Relaxed crystal structures

K3BiV2O8 (P-3m1), relaxed in r2SCAN:
{"group": "P-3m1", "cell": {"a": 5.983, "c": 7.587}, "sites": [["K", "1a", 0, 0, 0], ["K", "2d", "1/3", "2/3", 0.3201], ["Bi", "1b", 0, 0, 0.5], ["V", "2d", "1/3", "2/3", 0.7687], ["O", "2d", "1/3", "2/3", 0.9852], ["O", "6i", 0.1764, 0.8236, 0.6881]]}

Rb3YV2O8 (P-3m1), relaxed in r2SCAN:
{"group": "P-3m1", "cell": {"a": 5.998, "c": 7.849}, "sites": [["Rb", "1a", 0, 0, 0], ["Rb", "2d", "1/3", "2/3", 0.301], ["Y", "1b", 0, 0, 0.5], ["V", "2d", "1/3", "2/3", 0.7438], ["O", "2d", "1/3", "2/3", 0.9537], ["O", "6i", 0.176, 0.824, 0.6689]]}

K3LuV2O8 (P-3m1), relaxed in r2SCAN:
{"group": "P-3m1", "cell": {"a": 5.865, "c": 7.488}, "sites": [["K", "1a", 0, 0, 0], ["K", "2d", "1/3", "2/3", 0.3179], ["Lu", "1b", 0, 0, 0.5], ["V", "2d", "1/3", "2/3", 0.7573], ["O", "2d", "1/3", "2/3", 0.9769], ["O", "6i", 0.1736, 0.8264, 0.6752]]}

Rb3LaV2O8 (P-3m1), relaxed in r2SCAN:
{"group": "P-3m1", "cell": {"a": 6.148, "c": 7.939}, "sites": [["Rb", "1a", 0, 0, 0], ["Rb", "2d", "1/3", "2/3", 0.3048], ["La", "1b", 0, 0, 0.5], ["V", "2d", "1/3", "2/3", 0.7567], ["O", "2d", "1/3", "2/3", 0.9642], ["O", "6i", 0.1801, 0.8199, 0.6813]]}

K3AlV2O8 (P-3m1), relaxed in r2SCAN:
{"group": "P-3m1", "cell": {"a": 5.539, "c": 7.378}, "sites": [["K", "1a", 0, 0, 0], ["K", "2d", "1/3", "2/3", 0.3032], ["Al", "1b", 0, 0, 0.5], ["V", "2d", "1/3", "2/3", 0.7305], ["O", "2d", "1/3", "2/3", 0.9539], ["O", "6i", 0.1632, 0.8368, 0.6517]]}

Cs3AcV2O8 (P-3m1), relaxed in r2SCAN:
{"group": "P-3m1", "cell": {"a": 6.329, "c": 8.412}, "sites": [["Cs", "1a", 0, 0, 0], ["Cs", "2d", "1/3", "2/3", 0.2826], ["Ac", "1b", 0, 0, 0.5], ["V", "2d", "1/3", "2/3", 0.7427], ["O", "2d", "1/3", "2/3", 0.9394], ["O", "6i", 0.1836, 0.8164, 0.6746]]}

Rb3AcV2O8 (P-3m1), relaxed in r2SCAN:
{"group": "P-3m1", "cell": {"a": 6.221, "c": 8.044}, "sites": [["Rb", "1a", 0, 0, 0], ["Rb", "2d", "1/3", "2/3", 0.3005], ["Ac", "1b", 0, 0, 0.5], ["V", "2d", "1/3", "2/3", 0.7616], ["O", "2d", "1/3", "2/3", 0.9666], ["O", "6i", 0.182, 0.818, 0.6873]]}

Rb3InV2O8 (P-3m1), relaxed in r2SCAN:
{"group": "P-3m1", "cell": {"a": 5.881, "c": 7.788}, "sites": [["Rb", "1a", 0, 0, 0], ["Rb", "2d", "1/3", "2/3", 0.2985], ["In", "1b", 0, 0, 0.5], ["V", "2d", "1/3", "2/3", 0.7354], ["O", "2d", "1/3", "2/3", 0.947], ["O", "6i", 0.1724, 0.8276, 0.6623]]}

K3TlV2O8 (P-3m1), relaxed in r2SCAN:
{"group": "P-3m1", "cell": {"a": 5.868, "c": 7.487}, "sites": [["K", "1a", 0, 0, 0], ["K", "2d", "1/3", "2/3", 0.3229], ["Tl", "1b", 0, 0, 0.5], ["V", "2d", "1/3", "2/3", 0.7627], ["O", "2d", "1/3", "2/3", 0.982], ["O", "6i", 0.1734, 0.8266, 0.6822]]}
